Relaxed crystal structures

NaCuS (Cmcm), relaxed in r2SCAN+rVV10:
{"group": "Cmcm", "cell": {"a": 4.045, "b": 13.328, "c": 4.698}, "sites": [["Na", "4c", 0, 0.6575, 0.75], ["Cu", "4a", 0, 0, 0], ["S", "4c", 0, 0.1347, 0.25]]}

NaCuS (P-6m2), relaxed in r2SCAN+rVV10:
{"group": "P-6m2", "cell": {"a": 3.872, "c": 4.078}, "sites": [["Na", "1a", 0, 0, 0], ["Cu", "1d", "1/3", "2/3", 0.5], ["S", "1f", "2/3", "1/3", 0.5]]}

NaCuS (Pnma), relaxed in r2SCAN+rVV10:
{"group": "Pnma", "cell": {"a": 9.296, "b": 5.043, "c": 5.552}, "sites": [["Na", "4c", 0.1448, 0.75, 0.4747], ["Cu", "4a", 0, 0, 0], ["S", "4c", 0.1108, 0.25, 0.2525]]}
